Relaxed crystal structures

Eu2Pt2In (C2/c), relaxed in r2SCAN:
{"group": "C2/c", "cell": {"a": 10.221, "b": 5.825, "c": 8.254, "beta": 104.35}, "sites": [["Eu", "8f", 0.1475, 0.1479, 0.148], ["Pt", "8f", 0.1371, 0.3625, 0.5017], ["In", "4e", 0, 0.6506, 0.25]]}

Ca5Pt2Bi (I4/mcm), relaxed in r2SCAN:
{"group": "I4/mcm", "cell": {"a": 7.827, "c": 14.706}, "sites": [["Ca", "4c", 0, 0, 0], ["Ca", "16l", 0.1706, 0.6706, 0.1313], ["Pt", "8h", 0.3758, 0.8758, 0], ["Bi", "4a", 0, 0, 0.25]]}

Ba5Pt2Bi (I4/mcm), relaxed in r2SCAN:
{"group": "I4/mcm", "cell": {"a": 8.799, "c": 15.468}, "sites": [["Ba", "4c", 0, 0, 0], ["Ba", "16l", 0.1613, 0.6613, 0.1327], ["Pt", "8h", 0.357, 0.857, 0], ["Bi", "4a", 0, 0, 0.25]]}

Ba5Pt2Tl (I4/mcm), relaxed in r2SCAN:
{"group": "I4/mcm", "cell": {"a": 8.612, "c": 16.151}, "sites": [["Ba", "4c", 0, 0, 0], ["Ba", "16l", 0.1721, 0.6721, 0.1325], ["Pt", "8h", 0.3797, 0.8797, 0], ["Tl", "4a", 0, 0, 0.25]]}

Sr5Pt2Pb (I4/mcm), relaxed in r2SCAN:
{"group": "I4/mcm", "cell": {"a": 8.273, "c": 15.451}, "sites": [["Sr", "4c", 0, 0, 0], ["Sr", "16l", 0.1719, 0.6719, 0.133], ["Pt", "8h", 0.3802, 0.8802, 0], ["Pb", "4a", 0, 0, 0.25]]}

Sr5PtPb2 (Fmmm), relaxed in r2SCAN:
{"group": "Fmmm", "cell": {"a": 12.133, "b": 12.057, "c": 15.741}, "sites": [["Sr", "8e", 0.25, 0.25, 0], ["Sr", "16m", 0, 0.1653, 0.1398], ["Sr", "16n", 0.3151, 0, 0.1349], ["Pt", "8g", 0.1128, 0, 0], ["Pb", "8h", 0, 0.3724, 0], ["Pb", "8f", 0.25, 0.25, 0.25]]}

Sr5PtHg2 (Fmmm), relaxed in r2SCAN:
{"group": "Fmmm", "cell": {"a": 11.959, "b": 12.144, "c": 15.325}, "sites": [["Sr", "8e", 0.25, 0.25, 0], ["Sr", "16m", 0, 0.1583, 0.1387], ["Sr", "16n", 0.3208, 0, 0.1371], ["Pt", "8g", 0.1221, 0, 0], ["Hg", "8h", 0, 0.371, 0], ["Hg", "8f", 0.25, 0.25, 0.25]]}

Sr6PtHg3 (Immm), relaxed in r2SCAN:
{"group": "Immm", "cell": {"a": 12.231, "b": 12.249, "c": 9.186}, "sites": [["Sr", "8n", 0.2489, 0.2503, 0], ["Sr", "8l", 0, 0.1477, 0.2221], ["Sr", "8m", 0.3336, 0, 0.2338], ["Pt", "4e", 0.148, 0, 0], ["Hg", "4f", 0.3705, 0.5, 0], ["Hg", "4g", 0, 0.3735, 0], ["Hg", "4h", 0, 0.3499, 0.5]]}

Ca6PtHg3 (Immm), relaxed in r2SCAN:
{"group": "Immm", "cell": {"a": 11.547, "b": 11.612, "c": 8.552}, "sites": [["Ca", "8n", 0.2459, 0.2465, 0], ["Ca", "8l", 0, 0.1492, 0.2273], ["Ca", "8m", 0.3312, 0, 0.2338], ["Pt", "4e", 0.1397, 0, 0], ["Hg", "4f", 0.365, 0.5, 0], ["Hg", "4g", 0, 0.371, 0], ["Hg", "4h", 0, 0.3522, 0.5]]}

Ca6PtSn3 (Immm), relaxed in r2SCAN:
{"group": "Immm", "cell": {"a": 11.592, "b": 11.494, "c": 8.907}, "sites": [["Ca", "8n", 0.2476, 0.2427, 0], ["Ca", "8l", 0, 0.1577, 0.2339], ["Ca", "8m", 0.3236, 0, 0.2384], ["Pt", "4e", 0.1227, 0, 0], ["Sn", "4f", 0.3711, 0.5, 0], ["Sn", "4g", 0, 0.375, 0], ["Sn", "4h", 0, 0.3708, 0.5]]}

La4PtIn2Ge3 (Immm), relaxed in PBE:
{"group": "Immm", "cell": {"a": 11.191, "b": 10.824, "c": 8.692}, "sites": [["In", "8n", 0.2508, 0.2446, 0], ["La", "8l", 0, 0.1739, 0.2376], ["La", "8m", 0.321, 0, 0.2469], ["Pt", "4e", 0.1287, 0, 0], ["Ge", "4f", 0.3814, 0.5, 0], ["Ge", "4g", 0, 0.3857, 0], ["Ge", "4h", 0, 0.3784, 0.5]]}

La4Mg2PtGe3 (Immm), relaxed in PBE:
{"group": "Immm", "cell": {"a": 11.026, "b": 10.756, "c": 8.789}, "sites": [["Mg", "8n", 0.2539, 0.2475, 0], ["La", "8l", 0, 0.174, 0.2388], ["La", "8m", 0.3213, 0, 0.2461], ["Pt", "4e", 0.1326, 0, 0], ["Ge", "4f", 0.3818, 0.5, 0], ["Ge", "4g", 0, 0.3843, 0], ["Ge", "4h", 0, 0.3768, 0.5]]}

Ba5PtTl2 (Fmmm), relaxed in r2SCAN:
{"group": "Fmmm", "cell": {"a": 12.863, "b": 12.836, "c": 15.965}, "sites": [["Ba", "8e", 0.25, 0.25, 0], ["Ba", "16m", 0, 0.1638, 0.1379], ["Ba", "16n", 0.3059, 0, 0.1346], ["Pt", "8g", 0.1108, 0, 0], ["Tl", "8h", 0, 0.3821, 0], ["Tl", "8f", 0.25, 0.25, 0.25]]}

Ba5PtTlGa (Fmmm), relaxed in PBE:
{"group": "Fmmm", "cell": {"a": 12.723, "b": 12.413, "c": 16.366}, "sites": [["Ba", "8e", 0.25, 0.25, 0], ["Ba", "16m", 0, 0.1686, 0.1326], ["Ba", "16n", 0.3131, 0, 0.1355], ["Pt", "8g", 0.1164, 0, 0], ["Ga", "8h", 0, 0.3953, 0], ["Tl", "8f", 0.25, 0.25, 0.25]]}

Ba4SrPtTl2 (Fmmm), relaxed in PBE:
{"group": "Fmmm", "cell": {"a": 12.806, "b": 12.846, "c": 16.063}, "sites": [["Sr", "8e", 0.25, 0.25, 0], ["Ba", "16m", 0, 0.1604, 0.1351], ["Ba", "16n", 0.3086, 0, 0.1336], ["Pt", "8g", 0.1181, 0, 0], ["Tl", "8h", 0, 0.3774, 0], ["Tl", "8f", 0.25, 0.25, 0.25]]}

Ba5PtTlGe (Fmmm), relaxed in PBE:
{"group": "Fmmm", "cell": {"a": 12.522, "b": 12.149, "c": 16.723}, "sites": [["Ba", "8e", 0.25, 0.25, 0], ["Ba", "16m", 0, 0.1725, 0.133], ["Ba", "16n", 0.323, 0, 0.1335], ["Pt", "8g", 0.1157, 0, 0], ["Ge", "8h", 0, 0.3903, 0], ["Tl", "8f", 0.25, 0.25, 0.25]]}

Sr5PtCd2 (Fmmm), relaxed in r2SCAN:
{"group": "Fmmm", "cell": {"a": 12.152, "b": 12.278, "c": 15.492}, "sites": [["Sr", "8e", 0.25, 0.25, 0], ["Sr", "16m", 0, 0.1565, 0.1366], ["Sr", "16n", 0.3164, 0, 0.1369], ["Pt", "8g", 0.122, 0, 0], ["Cd", "8h", 0, 0.3781, 0], ["Cd", "8f", 0.25, 0.25, 0.25]]}

Sr5PtCdTl (Fmmm), relaxed in r2SCAN:
{"group": "Fmmm", "cell": {"a": 12.178, "b": 12.102, "c": 15.545}, "sites": [["Sr", "8e", 0.25, 0.25, 0], ["Sr", "16m", 0, 0.1612, 0.1378], ["Sr", "16n", 0.3119, 0, 0.1383], ["Pt", "8g", 0.1174, 0, 0], ["Cd", "8h", 0, 0.382, 0], ["Tl", "8f", 0.25, 0.25, 0.25]]}

Sr5PtCdTl (Ima2), relaxed in r2SCAN:
{"group": "Ima2", "cell": {"a": 15.866, "b": 8.497, "c": 8.476}, "sites": [["Tl", "4a", 0, 0, 0], ["Sr", "4b", 0.25, -0.0187, 0.01], ["Pt", "4b", 0.25, 0.8826, 0.3862], ["Cd", "4b", 0.25, 0.1158, 0.6201], ["Sr", "8c", 0.3891, 0.6826, 0.1799], ["Sr", "8c", 0.3914, 0.3396, 0.8311]]}
